Relaxed structures from a DFT study of RuAl (Pm-3m); in shear on (110) along [001]

They can include metastable forms, forms that only their symmetry keeps from distorting, and reference structures, such as a clean host or a free molecule. Many lattices were held, and may come from another functional.

The crystal (RuAl), relaxed in r2SCAN with its shear strain held at 1.4% and its other strains free:
{"group": "C2/m", "cell": {"a": 4.217, "b": 4.215, "c": 2.981, "beta": 90.8}, "sites": [["Al", "2d", 0, 0.5, 0.5], ["Ru", "2a", 0, 0, 0]]}

The crystal (RuAl), relaxed in r2SCAN with its shear strain held at 3.5% and its other strains free:
{"group": "C2/m", "cell": {"a": 4.226, "b": 4.213, "c": 2.98, "beta": 92.0}, "sites": [["Al", "2d", 0, 0.5, 0.5], ["Ru", "2a", 0, 0, 0]]}

The crystal (RuAl), relaxed in r2SCAN with its shear strain held at 7% and its other strains free:
{"group": "C2/m", "cell": {"a": 4.255, "b": 4.206, "c": 2.977, "beta": 93.98}, "sites": [["Al", "2d", 0, 0.5, 0.5], ["Ru", "2a", 0, 0, 0]]}

The crystal (RuAl), relaxed in r2SCAN with its shear strain held at 10.5% and its other strains free:
{"group": "C2/m", "cell": {"a": 4.3, "b": 4.195, "c": 2.973, "beta": 95.91}, "sites": [["Al", "2d", 0, 0.5, 0.5], ["Ru", "2a", 0, 0, 0]]}

The crystal (RuAl), relaxed in r2SCAN with its shear strain held at 14% and its other strains free:
{"group": "C2/m", "cell": {"a": 4.36, "b": 4.182, "c": 2.969, "beta": 97.78}, "sites": [["Al", "2d", 0, 0.5, 0.5], ["Ru", "2a", 0, 0, 0]]}

The crystal (RuAl), relaxed in r2SCAN with its shear strain held at 17.5% and its other strains free:
{"group": "C2/m", "cell": {"a": 4.431, "b": 4.167, "c": 2.965, "beta": 99.58}, "sites": [["Al", "2d", 0, 0.5, 0.5], ["Ru", "2a", 0, 0, 0]]}

The crystal (RuAl), relaxed in r2SCAN with its shear strain held at 21% and its other strains free:
{"group": "C2/m", "cell": {"a": 4.51, "b": 4.152, "c": 2.961, "beta": 101.32}, "sites": [["Al", "2d", 0, 0.5, 0.5], ["Ru", "2a", 0, 0, 0]]}

The crystal (RuAl), relaxed in r2SCAN with its shear strain held at 28% and its other strains free:
{"group": "C2/m", "cell": {"a": 4.679, "b": 4.119, "c": 2.961, "beta": 104.61}, "sites": [["Al", "2d", 0, 0.5, 0.5], ["Ru", "2a", 0, 0, 0]]}

The crystal (RuAl), relaxed in r2SCAN with its shear strain held at 24.5% and its other strains free:
{"group": "C2/m", "cell": {"a": 4.594, "b": 4.135, "c": 2.959, "beta": 102.99}, "sites": [["Al", "2d", 0, 0.5, 0.5], ["Ru", "2a", 0, 0, 0]]}

The crystal (RuAl), relaxed in PBEsol with its shear strain held at 1.4% and its other strains free:
{"group": "C2/m", "cell": {"a": 4.211, "b": 4.21, "c": 2.977, "beta": 90.8}, "sites": [["Al", "2d", 0, 0.5, 0.5], ["Ru", "2a", 0, 0, 0]]}

The crystal (RuAl), relaxed in PBEsol with its shear strain held at 3.5% and its other strains free:
{"group": "C2/m", "cell": {"a": 4.22, "b": 4.208, "c": 2.976, "beta": 92.0}, "sites": [["Al", "2d", 0, 0.5, 0.5], ["Ru", "2a", 0, 0, 0]]}

The crystal (RuAl), relaxed in PBEsol with its shear strain held at 7% and its other strains free:
{"group": "C2/m", "cell": {"a": 4.25, "b": 4.201, "c": 2.972, "beta": 93.98}, "sites": [["Al", "2d", 0, 0.5, 0.5], ["Ru", "2a", 0, 0, 0]]}

The crystal (RuAl), relaxed in PBEsol with its shear strain held at 10.5% and its other strains free:
{"group": "C2/m", "cell": {"a": 4.297, "b": 4.191, "c": 2.967, "beta": 95.91}, "sites": [["Al", "2d", 0, 0.5, 0.5], ["Ru", "2a", 0, 0, 0]]}

The crystal (RuAl), relaxed in PBEsol with its shear strain held at 14% and its other strains free:
{"group": "C2/m", "cell": {"a": 4.357, "b": 4.179, "c": 2.962, "beta": 97.77}, "sites": [["Al", "2d", 0, 0.5, 0.5], ["Ru", "2a", 0, 0, 0]]}

The crystal (RuAl), relaxed in PBEsol with its shear strain held at 17.5% and its other strains free:
{"group": "C2/m", "cell": {"a": 4.429, "b": 4.165, "c": 2.958, "beta": 99.58}, "sites": [["Al", "2d", 0, 0.5, 0.5], ["Ru", "2a", 0, 0, 0]]}

The crystal (RuAl), relaxed in PBEsol with its shear strain held at 21% and its other strains free:
{"group": "C2/m", "cell": {"a": 4.512, "b": 4.15, "c": 2.953, "beta": 101.3}, "sites": [["Al", "2d", 0, 0.5, 0.5], ["Ru", "2a", 0, 0, 0]]}

The crystal (RuAl), relaxed in PBEsol with its shear strain held at 24.5% and its other strains free:
{"group": "C2/m", "cell": {"a": 4.597, "b": 4.135, "c": 2.95, "beta": 102.97}, "sites": [["Al", "2d", 0, 0.5, 0.5], ["Ru", "2a", 0, 0, 0]]}

The crystal (RuAl), relaxed in PBEsol with its shear strain held at 28% and its other strains free:
{"group": "C2/m", "cell": {"a": 4.683, "b": 4.119, "c": 2.95, "beta": 104.58}, "sites": [["Al", "2d", 0, 0.5, 0.5], ["Ru", "2a", 0, 0, 0]]}

The crystal (RuAl), relaxed in PBEsol with its shear strain held at 22.75% and its other strains free:
{"group": "C2/m", "cell": {"a": 4.553, "b": 4.142, "c": 2.951, "beta": 102.14}, "sites": [["Al", "2d", 0, 0.5, 0.5], ["Ru", "2a", 0, 0, 0]]}

The crystal (RuAl), relaxed in RPBE with its shear strain held at 1.4% and its other strains free:
{"group": "C2/m", "cell": {"a": 4.273, "b": 4.271, "c": 3.02, "beta": 90.8}, "sites": [["Al", "2d", 0, 0.5, 0.5], ["Ru", "2a", 0, 0, 0]]}

The crystal (RuAl), relaxed in RPBE with its shear strain held at 3.5% and its other strains free:
{"group": "C2/m", "cell": {"a": 4.282, "b": 4.269, "c": 3.019, "beta": 92.0}, "sites": [["Al", "2d", 0, 0.5, 0.5], ["Ru", "2a", 0, 0, 0]]}

The crystal (RuAl), relaxed in RPBE with its shear strain held at 7% and its other strains free:
{"group": "C2/m", "cell": {"a": 4.312, "b": 4.262, "c": 3.016, "beta": 93.98}, "sites": [["Al", "2d", 0, 0.5, 0.5], ["Ru", "2a", 0, 0, 0]]}

The crystal (RuAl), relaxed in RPBE with its shear strain held at 10.5% and its other strains free:
{"group": "C2/m", "cell": {"a": 4.36, "b": 4.251, "c": 3.012, "beta": 95.9}, "sites": [["Al", "2d", 0, 0.5, 0.5], ["Ru", "2a", 0, 0, 0]]}

The crystal (RuAl), relaxed in RPBE with its shear strain held at 14% and its other strains free:
{"group": "C2/m", "cell": {"a": 4.422, "b": 4.238, "c": 3.008, "beta": 97.77}, "sites": [["Al", "2d", 0, 0.5, 0.5], ["Ru", "2a", 0, 0, 0]]}

The crystal (RuAl), relaxed in RPBE with its shear strain held at 17.5% and its other strains free:
{"group": "C2/m", "cell": {"a": 4.495, "b": 4.223, "c": 3.004, "beta": 99.57}, "sites": [["Al", "2d", 0, 0.5, 0.5], ["Ru", "2a", 0, 0, 0]]}

The crystal (RuAl), relaxed in RPBE with its shear strain held at 24.5% and its other strains free:
{"group": "C2/m", "cell": {"a": 4.666, "b": 4.19, "c": 3.0, "beta": 102.96}, "sites": [["Al", "2d", 0, 0.5, 0.5], ["Ru", "2a", 0, 0, 0]]}

The crystal (RuAl), relaxed in RPBE with its shear strain held at 28% and its other strains free:
{"group": "C2/m", "cell": {"a": 4.754, "b": 4.173, "c": 3.002, "beta": 104.57}, "sites": [["Al", "2d", 0, 0.5, 0.5], ["Ru", "2a", 0, 0, 0]]}

The crystal (RuAl), relaxed in RPBE with its shear strain held at 21% and its other strains free:
{"group": "C2/m", "cell": {"a": 4.578, "b": 4.207, "c": 3.001, "beta": 101.3}, "sites": [["Al", "2d", 0, 0.5, 0.5], ["Ru", "2a", 0, 0, 0]]}
